Relaxed structures from a DFT study of interstitial Si at the Si core of the Frank partial of vacancy type in SiC (P63mc)

They can include metastable forms and reference structures, such as a clean host or a free molecule. Learned potentials proposed many of the starting structures, and made any amorphous part.

The defect in the dipole's cell (C360Si361), relaxed in r2SCAN:
721
Lattice="15.9459 -19.0004 0.0069 16.0182 19.0004 0.1043 0 0 12.3107" pbc="T T T"
C 15.935 -9.077 0.032
Si 19.472 -8.437 0.045
C 14.188 -6.492 0.046
C 21.253 -8.996 0.05
Si 24.802 -8.036 0.068
C 19.474 -6.551 0.06
Si 15.971 -5.934 0.058
Si 21.228 -5.87 0.066
C 16.013 -4.064 0.084
C 21.239 -4.007 0.076
C 10.702 -3.711 0.061
Si 17.773 -3.442 0.085
Si 12.539 -3.338 0.088
Si 22.977 -3.319 0.08
C 17.838 -1.57 0.109
C 23.129 -1.434 0.095
Si 16.106 -0.935 0.125
Si 21.33 -0.913 0.095
C 16.108 0.93 0.138
C 21.27 0.909 0.094
Si 19.537 1.54 0.108
C 8.99 2.87 0.115
C 24.73 3.105 0.133
Si 26.56 3.325 0.101
C 14.287 3.414 0.139
C 19.493 3.415 0.107
Si 10.732 3.752 0.142
Si 21.259 3.966 0.107
Si 16.028 4.058 0.121
C 10.692 5.613 0.108
Si 7.125 5.751 0.065
C 21.282 5.836 0.095
C 16.01 5.933 0.104
Si 23.08 6.324 0.099
Si 12.46 6.382 0.107
Si 17.773 6.568 0.096
C 7.133 7.66 0.064
C 12.472 8.262 0.092
C 17.771 8.462 0.085
Si 10.665 8.691 0.085
Si 15.995 9.08 0.086
C 10.668 10.576 0.069
C 12.677 -1.512 0.16
Si 10.971 -0.867 0.217
Si 14.376 1.553 0.173
C 11.036 0.921 0.274
Si 24.495 1.262 0.312
Si 9.218 1.027 0.389
Si 6.365 0.228 1.228
C 7.998 -3.323 1.412
Si 4.468 -2.309 1.432
C 4.509 -0.359 1.36
C 16.804 -16.754 1.497
C 18.631 -14.2 1.531
C 13.25 -14.038 1.528
Si 15.045 -13.489 1.531
C 9.738 -11.1 1.535
Si 13.293 -10.824 1.548
C 7.947 -8.391 1.513
Si 11.512 -8.152 1.546
C 6.166 -5.68 1.486
Si 7.97 -5.23 1.47
C 2.64 -2.906 1.465
Si 0.818 0.323 1.462
C 6.359 2.287 1.484
Si 2.682 2.878 1.485
Si 20.417 -13.517 1.552
C 15.05 -11.572 1.551
C 20.408 -11.588 1.576
Si 18.612 -10.998 1.565
C 18.598 -9.099 1.579
C 13.266 -8.933 1.56
C 23.928 -8.745 1.602
Si 16.827 -8.46 1.576
Si 22.119 -8.307 1.593
C 16.836 -6.571 1.594
C 22.116 -6.44 1.601
C 11.513 -6.269 1.559
Si 18.6 -5.941 1.6
Si 13.331 -5.835 1.586
Si 23.864 -5.713 1.605
C 18.63 -4.069 1.617
C 13.384 -3.986 1.623
C 23.84 -3.896 1.609
Si 15.165 -3.42 1.626
Si 20.379 -3.408 1.615
Si 9.814 -3.013 1.604
Si 25.481 -2.952 1.609
C 29.122 -2.932 1.609
C 20.464 -1.551 1.627
Si 24.215 -1.069 1.633
Si 18.708 -0.939 1.637
C 30.931 -0.308 1.599
Si 27.24 0.524 1.638
C 18.679 0.923 1.645
Si 22.258 1.471 1.635
C 27.395 2.522 1.63
Si 29.209 3.026 1.621
Si 8.042 3.313 1.629
C 22.111 3.341 1.64
Si 23.892 3.804 1.65
Si 18.638 4.05 1.643
C 8.036 5.225 1.616
C 23.942 5.652 1.639
C 13.372 5.847 1.649
C 18.641 5.928 1.635
Si 25.765 6.002 1.633
Si 9.782 6.105 1.64
Si 15.127 6.54 1.641
Si 20.418 6.502 1.628
C 9.803 7.99 1.626
Si 7.987 8.378 1.605
C 15.126 8.427 1.628
C 20.42 8.386 1.621
Si 23.999 8.72 1.626
Si 13.333 8.948 1.628
Si 18.659 9.073 1.622
C 13.322 10.85 1.615
C 18.645 10.973 1.611
Si 11.514 11.311 1.608
Si 22.205 11.409 1.61
Si 16.863 11.632 1.611
C 11.498 13.231 1.601
C 16.848 13.553 1.6
Si 13.225 14.096 1.604
Si 18.646 14.17 1.591
Si 14.99 16.755 1.592
C 15.251 -1.556 1.66
Si 13.531 -0.914 1.696
C 25.369 0.427 1.724
C 13.553 0.928 1.722
Si 16.946 1.562 1.667
C 11.675 3.327 1.691
C 16.889 3.439 1.658
Si 13.406 3.995 1.675
C 9.944 -1.178 1.786
Si 11.818 1.511 1.786
C 8.761 -0.069 2.041
C 7.286 -0.564 2.614
Si 7.184 -2.515 2.907
Si 3.588 0.305 2.933
C 14.067 -16.694 3.049
Si 15.895 -16.098 3.042
C 8.83 -5.956 3.028
Si 5.317 -4.953 3.018
C 5.352 -3.007 2.98
C 1.751 -0.326 2.981
C 3.604 2.238 3.013
Si 5.417 2.909 3.033
C 15.928 -14.174 3.066
Si 17.725 -13.556 3.073
Si 12.394 -13.299 3.068
C 17.724 -11.638 3.098
C 12.392 -11.386 3.083
Si 15.947 -10.972 3.094
Si 21.269 -10.885 3.122
Si 10.643 -10.574 3.076
C 15.935 -9.077 3.109
C 21.253 -8.998 3.127
C 10.601 -8.682 3.081
Si 14.175 -8.37 3.104
Si 19.471 -8.438 3.122
Si 24.804 -8.041 3.142
Si 8.847 -7.856 3.053
C 19.473 -6.552 3.137
C 14.187 -6.492 3.123
C 24.806 -6.175 3.139
Si 15.971 -5.934 3.135
Si 21.227 -5.873 3.139
Si 10.656 -5.576 3.097
Si 26.52 -5.25 3.145
C 21.237 -4.01 3.149
C 10.702 -3.711 3.139
Si 22.975 -3.328 3.14
C 26.491 -3.318 3.148
Si 28.175 -2.322 3.148
C 23.125 -1.439 3.146
Si 30.002 0.353 3.142
Si 24.486 1.246 3.126
C 5.394 4.874 3.084
Si 7.126 5.751 3.144
C 7.134 7.66 3.143
C 10.67 10.573 3.15
Si 19.542 11.582 3.148
C 14.153 13.498 3.144
C 19.533 13.503 3.132
Si 15.939 14.186 3.138
C 15.921 16.114 3.126
Si 17.746 16.749 3.108
C 16.012 -4.064 3.159
Si 17.771 -3.442 3.155
Si 12.539 -3.337 3.166
C 17.835 -1.57 3.166
C 12.677 -1.511 3.239
Si 16.104 -0.935 3.192
Si 21.326 -0.913 3.159
C 28.117 -0.274 3.163
C 16.103 0.93 3.209
C 21.252 0.911 3.163
Si 19.523 1.544 3.178
Si 14.374 1.553 3.247
C 8.99 2.87 3.193
C 24.721 3.096 3.186
Si 26.556 3.321 3.166
C 14.287 3.414 3.216
C 19.485 3.418 3.18
Si 10.733 3.752 3.22
Si 21.246 3.982 3.161
Si 16.027 4.059 3.197
C 26.616 5.247 3.17
C 10.692 5.612 3.186
C 21.277 5.848 3.164
C 16.01 5.933 3.181
Si 23.075 6.335 3.166
Si 12.461 6.381 3.185
Si 17.773 6.569 3.173
C 23.078 8.207 3.164
C 12.473 8.261 3.17
C 17.771 8.462 3.163
Si 10.667 8.69 3.164
Si 21.324 8.951 3.16
Si 15.996 9.079 3.164
C 21.306 10.842 3.151
C 15.978 10.983 3.153
Si 14.18 11.558 3.152
Si 10.971 -0.867 3.295
C 11.036 0.922 3.352
Si 9.218 1.027 3.467
Si 6.365 0.228 4.306
C 4.508 -0.358 4.438
Si 7.97 -5.23 4.549
C 7.998 -3.323 4.49
C 2.64 -2.905 4.543
Si 4.468 -2.308 4.51
Si 0.833 0.324 4.531
C 16.81 -16.752 4.572
C 18.633 -14.199 4.608
C 13.246 -14.043 4.605
Si 15.043 -13.49 4.609
Si 20.418 -13.516 4.63
C 15.048 -11.573 4.629
C 9.738 -11.104 4.612
Si 18.613 -10.998 4.642
Si 13.29 -10.827 4.626
C 13.265 -8.935 4.638
C 7.946 -8.395 4.593
Si 11.512 -8.153 4.625
C 11.514 -6.27 4.637
C 6.166 -5.68 4.564
C 6.359 2.287 4.562
Si 2.685 2.88 4.562
C 20.409 -11.586 4.654
C 18.597 -9.1 4.656
C 23.928 -8.739 4.683
Si 16.826 -8.461 4.653
Si 22.117 -8.31 4.669
C 16.833 -6.573 4.671
C 22.112 -6.445 4.678
Si 18.596 -5.945 4.676
Si 13.331 -5.835 4.664
Si 23.864 -5.731 4.671
C 18.619 -4.074 4.691
C 13.386 -3.986 4.701
C 23.841 -3.923 4.669
Si 15.167 -3.42 4.703
Si 20.362 -3.419 4.679
Si 9.814 -3.012 4.682
Si 25.473 -2.968 4.676
C 29.13 -2.932 4.683
C 15.257 -1.555 4.736
C 20.417 -1.562 4.668
Si 24.183 -1.119 4.669
Si 18.678 -0.938 4.698
C 30.96 -0.307 4.658
C 25.308 0.398 4.694
Si 27.228 0.526 4.691
C 18.655 0.925 4.715
Si 22.114 1.522 4.701
Si 16.931 1.563 4.741
C 27.387 2.507 4.698
Si 29.209 3.022 4.694
Si 8.043 3.313 4.707
C 16.886 3.441 4.736
C 22.078 3.379 4.703
Si 23.871 3.825 4.686
Si 18.636 4.053 4.719
C 8.036 5.225 4.694
C 23.934 5.661 4.701
C 13.372 5.847 4.727
C 18.641 5.929 4.713
Si 25.762 5.997 4.708
Si 9.782 6.105 4.718
Si 15.127 6.54 4.719
Si 20.42 6.497 4.707
C 9.803 7.991 4.704
Si 7.988 8.38 4.685
C 15.124 8.428 4.706
C 20.422 8.383 4.702
Si 23.997 8.713 4.706
Si 13.332 8.95 4.706
Si 18.66 9.072 4.7
C 13.319 10.854 4.693
C 18.646 10.972 4.689
Si 11.511 11.315 4.69
Si 22.205 11.408 4.689
Si 16.864 11.632 4.689
C 11.493 13.245 4.688
C 16.848 13.554 4.678
Si 13.229 14.097 4.682
Si 18.647 14.17 4.669
Si 15.001 16.755 4.665
Si 13.534 -0.914 4.773
C 13.555 0.929 4.8
C 11.676 3.327 4.769
Si 13.406 3.995 4.753
C 9.944 -1.178 4.864
Si 11.819 1.511 4.864
C 8.761 -0.069 5.119
C 7.286 -0.564 5.692
Si 24.238 1.354 5.815
Si 7.184 -2.515 5.985
Si 3.587 0.306 6.013
C 14.079 -16.688 6.123
Si 15.905 -16.092 6.118
C 15.932 -14.17 6.143
Si 12.388 -13.306 6.146
Si 8.848 -7.858 6.13
C 8.831 -5.957 6.106
Si 5.317 -4.953 6.096
C 5.352 -3.007 6.058
C 22.988 -1.543 6.107
C 1.748 -0.324 6.061
C 3.605 2.239 6.091
Si 5.417 2.91 6.111
Si 17.728 -13.554 6.15
C 17.725 -11.637 6.176
C 12.388 -11.392 6.161
Si 15.948 -10.971 6.171
Si 21.27 -10.882 6.202
Si 10.639 -10.58 6.155
C 15.935 -9.077 6.187
C 21.253 -8.992 6.208
C 10.601 -8.687 6.16
Si 14.175 -8.371 6.182
Si 19.468 -8.442 6.2
Si 24.799 -8.028 6.227
C 19.466 -6.559 6.215
C 14.187 -6.493 6.201
C 24.797 -6.148 6.229
Si 15.971 -5.934 6.213
Si 21.215 -5.885 6.214
Si 10.657 -5.576 6.175
Si 26.514 -5.237 6.233
C 16.013 -4.064 6.238
C 21.211 -4.032 6.221
C 10.703 -3.71 6.217
Si 17.772 -3.442 6.234
Si 22.937 -3.383 6.174
Si 12.54 -3.337 6.244
C 26.478 -3.256 6.235
Si 28.206 -2.311 6.219
Si 21.237 -0.929 6.191
C 28.213 -0.267 6.18
Si 30.059 0.359 6.191
C 21.194 0.905 6.231
C 24.694 3.092 6.205
Si 26.544 3.302 6.224
Si 21.244 3.976 6.25
C 5.395 4.875 6.161
C 26.608 5.227 6.247
Si 7.126 5.752 6.221
C 7.133 7.661 6.221
C 23.082 8.187 6.247
C 12.47 8.264 6.248
C 17.771 8.462 6.241
Si 10.663 8.693 6.241
Si 21.326 8.944 6.24
Si 15.995 9.08 6.242
C 10.664 10.58 6.228
C 21.308 10.838 6.229
C 15.978 10.983 6.231
Si 14.18 11.559 6.23
Si 19.544 11.58 6.226
C 14.155 13.5 6.222
C 19.533 13.502 6.21
Si 15.941 14.188 6.216
C 15.922 16.117 6.205
Si 17.747 16.75 6.186
C 17.842 -1.569 6.25
C 12.68 -1.511 6.317
Si 16.107 -0.935 6.274
C 16.103 0.931 6.29
Si 19.481 1.548 6.253
Si 14.373 1.553 6.327
C 8.99 2.87 6.271
C 14.286 3.414 6.294
C 19.48 3.419 6.261
Si 10.733 3.752 6.298
Si 16.026 4.059 6.276
C 10.692 5.613 6.264
C 21.278 5.838 6.254
C 16.01 5.933 6.26
Si 23.081 6.307 6.254
Si 12.46 6.383 6.263
Si 17.773 6.569 6.252
Si 10.973 -0.867 6.373
C 11.037 0.922 6.43
Si 9.219 1.027 6.545
Si 6.365 0.228 7.384
C 4.507 -0.358 7.516
C 23.755 0.729 7.459
C 6.167 -5.682 7.642
Si 7.971 -5.23 7.626
C 7.998 -3.323 7.567
C 2.64 -2.904 7.621
Si 4.468 -2.308 7.588
Si 0.828 0.326 7.616
C 6.359 2.287 7.64
Si 2.685 2.881 7.641
C 16.809 -16.75 7.651
C 18.633 -14.198 7.686
C 13.254 -14.031 7.682
Si 15.05 -13.483 7.686
Si 20.418 -13.515 7.708
C 15.051 -11.569 7.707
C 20.408 -11.585 7.731
C 9.731 -11.12 7.69
Si 18.612 -10.998 7.721
Si 13.289 -10.829 7.703
C 18.596 -9.1 7.735
C 13.265 -8.937 7.715
Si 16.826 -8.461 7.731
C 7.947 -8.398 7.669
Si 22.122 -8.296 7.749
Si 11.512 -8.154 7.702
C 16.833 -6.573 7.75
C 11.514 -6.27 7.714
Si 13.332 -5.835 7.742
Si 23.642 -1.119 7.731
Si 27.532 0.564 7.729
Si 18.647 14.17 7.747
Si 15.002 16.76 7.747
C 23.927 -8.736 7.76
C 22.12 -6.418 7.757
Si 18.595 -5.945 7.755
Si 23.87 -5.675 7.762
C 18.622 -4.072 7.772
C 13.386 -3.986 7.779
C 23.836 -3.807 7.762
Si 15.168 -3.42 7.782
Si 20.368 -3.42 7.768
Si 9.814 -3.012 7.759
Si 25.489 -2.888 7.76
C 29.131 -2.924 7.762
C 15.259 -1.555 7.817
C 20.442 -1.557 7.776
Si 18.686 -0.94 7.792
C 30.945 -0.301 7.751
C 18.657 0.924 7.805
Si 22.058 1.459 7.771
Si 16.93 1.562 7.826
C 27.412 2.536 7.77
Si 29.234 3.048 7.772
Si 8.043 3.313 7.785
C 11.676 3.327 7.847
C 22.091 3.306 7.787
C 16.886 3.44 7.816
Si 23.887 3.719 7.798
Si 13.406 3.995 7.831
Si 18.635 4.053 7.802
C 8.036 5.226 7.772
C 23.938 5.589 7.794
C 13.372 5.848 7.805
C 18.641 5.928 7.793
Si 25.756 5.974 7.789
Si 9.781 6.106 7.796
Si 15.127 6.54 7.797
Si 20.419 6.497 7.789
C 9.801 7.993 7.782
Si 7.986 8.382 7.762
C 15.124 8.428 7.784
C 20.421 8.381 7.78
Si 23.998 8.709 7.783
Si 13.331 8.951 7.784
Si 18.66 9.072 7.778
C 13.32 10.854 7.77
C 18.646 10.972 7.767
Si 11.512 11.317 7.765
Si 22.206 11.406 7.766
Si 16.864 11.632 7.767
C 11.496 13.244 7.758
C 16.849 13.555 7.756
Si 13.231 14.099 7.759
C 9.945 -1.178 7.942
Si 13.535 -0.914 7.852
C 13.555 0.928 7.88
Si 11.82 1.511 7.943
Si 25.397 0.201 8.116
C 8.762 -0.069 8.196
C 7.286 -0.564 8.769
C 5.352 -3.007 9.136
Si 7.184 -2.515 9.062
C 1.747 -0.324 9.142
Si 3.586 0.306 9.091
C 14.074 -16.687 9.206
Si 15.903 -16.093 9.199
C 15.931 -14.17 9.221
Si 17.728 -13.554 9.229
Si 12.39 -13.307 9.226
C 12.388 -11.393 9.239
Si 10.639 -10.581 9.229
C 10.601 -8.687 9.234
Si 8.848 -7.858 9.206
C 8.831 -5.957 9.182
Si 5.317 -4.953 9.174
C 3.604 2.239 9.17
Si 5.417 2.91 9.189
C 5.394 4.875 9.239
C 17.725 -11.637 9.254
Si 15.948 -10.971 9.25
Si 21.27 -10.881 9.277
C 15.935 -9.077 9.265
C 21.254 -8.99 9.282
Si 14.176 -8.37 9.259
Si 19.469 -8.439 9.278
Si 24.798 -8.025 9.297
C 19.469 -6.554 9.292
C 14.188 -6.492 9.278
C 24.797 -6.145 9.295
Si 15.971 -5.934 9.291
Si 21.219 -5.876 9.3
Si 10.657 -5.576 9.252
Si 26.513 -5.234 9.296
C 16.014 -4.064 9.317
C 21.218 -4.019 9.311
C 10.703 -3.711 9.294
Si 17.774 -3.442 9.317
Si 12.54 -3.337 9.322
Si 22.941 -3.344 9.344
C 26.474 -3.256 9.288
Si 28.199 -2.305 9.305
C 17.845 -1.57 9.337
C 28.177 -0.26 9.341
Si 30.041 0.36 9.32
C 21.23 0.9 9.329
Si 19.503 1.546 9.342
C 8.99 2.87 9.348
Si 26.558 3.294 9.337
C 19.488 3.417 9.339
Si 21.255 3.965 9.334
C 26.611 5.223 9.325
C 10.691 5.613 9.341
Si 7.125 5.752 9.299
C 21.282 5.83 9.324
C 16.01 5.933 9.338
Si 23.084 6.303 9.327
Si 12.459 6.383 9.341
Si 17.773 6.568 9.331
C 7.133 7.662 9.298
C 23.082 8.184 9.32
C 12.469 8.265 9.325
C 17.77 8.461 9.319
Si 10.662 8.694 9.319
Si 21.327 8.943 9.317
Si 15.995 9.08 9.32
C 10.663 10.582 9.303
C 21.308 10.837 9.306
C 15.978 10.984 9.308
Si 14.18 11.56 9.307
Si 19.544 11.58 9.304
C 14.154 13.502 9.299
C 19.534 13.502 9.288
Si 15.94 14.189 9.294
C 15.921 16.118 9.285
Si 17.746 16.751 9.265
C 12.68 -1.511 9.394
C 23.002 -1.487 9.393
Si 16.109 -0.935 9.355
Si 21.243 -0.932 9.358
C 16.105 0.93 9.373
Si 14.374 1.553 9.407
C 24.711 3.05 9.377
C 14.287 3.414 9.373
Si 10.733 3.753 9.376
Si 16.027 4.059 9.355
Si 10.972 -0.867 9.45
C 11.037 0.921 9.508
Si 9.219 1.027 9.622
Si 24.423 1.267 9.848
Si 6.364 0.228 10.462
C 7.998 -3.323 10.644
C 4.507 -0.358 10.594
C 16.808 -16.751 10.731
C 7.947 -8.397 10.745
C 6.167 -5.681 10.719
Si 7.97 -5.23 10.703
C 2.64 -2.905 10.699
Si 4.467 -2.308 10.666
Si 0.827 0.325 10.699
C 6.359 2.287 10.717
Si 2.684 2.88 10.719
C 18.632 -14.199 10.764
C 13.248 -14.041 10.761
Si 15.045 -13.489 10.764
Si 20.418 -13.516 10.785
C 15.049 -11.572 10.784
C 20.409 -11.585 10.808
C 9.738 -11.108 10.767
Si 18.613 -10.997 10.798
Si 13.291 -10.827 10.78
C 18.598 -9.099 10.813
C 13.266 -8.935 10.791
C 23.928 -8.737 10.835
Si 16.827 -8.46 10.809
Si 22.118 -8.304 10.828
Si 11.512 -8.153 10.778
C 16.834 -6.572 10.828
C 22.114 -6.438 10.835
C 11.514 -6.27 10.791
Si 18.597 -5.944 10.835
Si 13.331 -5.835 10.819
Si 23.862 -5.712 10.846
Si 9.814 -3.012 10.837
Si 25.472 -2.944 10.842
C 29.125 -2.927 10.842
C 30.951 -0.305 10.841
C 8.036 5.225 10.849
Si 7.987 8.382 10.838
C 13.319 10.855 10.847
C 18.646 10.971 10.844
Si 11.511 11.318 10.839
Si 22.205 11.407 10.843
Si 16.864 11.632 10.845
C 11.493 13.248 10.828
C 16.848 13.554 10.834
Si 13.227 14.1 10.837
Si 18.647 14.17 10.824
Si 14.997 16.758 10.827
C 18.623 -4.073 10.853
C 13.386 -3.986 10.856
C 23.838 -3.897 10.851
Si 15.167 -3.42 10.861
Si 20.365 -3.416 10.859
C 15.258 -1.556 10.895
C 20.425 -1.559 10.89
Si 24.194 -1.073 10.896
Si 13.535 -0.914 10.93
Si 18.685 -0.939 10.886
Si 27.23 0.534 10.916
C 18.672 0.925 10.885
Si 22.172 1.49 10.85
Si 16.941 1.563 10.905
C 27.393 2.513 10.869
Si 29.211 3.024 10.857
Si 8.042 3.313 10.862
C 11.676 3.327 10.925
C 22.102 3.347 10.873
C 16.89 3.44 10.893
Si 23.889 3.799 10.909
Si 13.406 3.995 10.909
Si 18.641 4.05 10.882
C 23.943 5.642 10.876
C 13.371 5.848 10.882
C 18.643 5.927 10.87
Si 25.766 5.992 10.869
Si 9.781 6.106 10.873
Si 15.126 6.541 10.875
Si 20.423 6.492 10.865
C 9.802 7.992 10.859
C 15.123 8.429 10.861
C 20.423 8.379 10.856
Si 23.998 8.711 10.859
Si 13.331 8.951 10.861
Si 18.661 9.071 10.855
C 9.944 -1.178 11.019
C 13.555 0.928 10.958
Si 11.82 1.511 11.02
C 25.336 0.426 11.173
C 8.761 -0.069 11.274
C 7.286 -0.564 11.847
Si 7.184 -2.515 12.14
C 5.352 -3.008 12.213
C 1.747 -0.326 12.221
Si 3.586 0.305 12.17
C 3.603 2.238 12.248
C 14.068 -16.693 12.284
Si 15.895 -16.098 12.276
C 15.929 -14.173 12.299
Si 17.725 -13.556 12.306
Si 12.396 -13.297 12.303
C 17.724 -11.638 12.331
C 12.394 -11.385 12.317
Si 15.948 -10.972 12.327
Si 10.643 -10.575 12.308
C 10.601 -8.683 12.312
Si 14.175 -8.37 12.337
Si 8.848 -7.856 12.283
C 8.83 -5.956 12.259
Si 10.656 -5.576 12.329
Si 5.317 -4.953 12.251
Si 5.416 2.909 12.266
C 5.394 4.874 12.317
Si 17.744 16.749 12.343
Si 21.269 -10.884 12.355
C 24.803 -6.166 12.378
Si 26.518 -5.242 12.381
C 26.487 -3.307 12.375
Si 28.177 -2.317 12.384
C 28.135 -0.272 12.406
Si 30.004 0.354 12.383
C 26.621 5.251 12.405
C 23.08 8.199 12.399
Si 21.325 8.949 12.393
C 21.307 10.841 12.383
C 15.978 10.983 12.385
Si 14.179 11.559 12.385
Si 19.543 11.581 12.381
C 14.152 13.5 12.376
C 19.533 13.502 12.365
Si 15.938 14.187 12.372
C 15.919 16.115 12.363
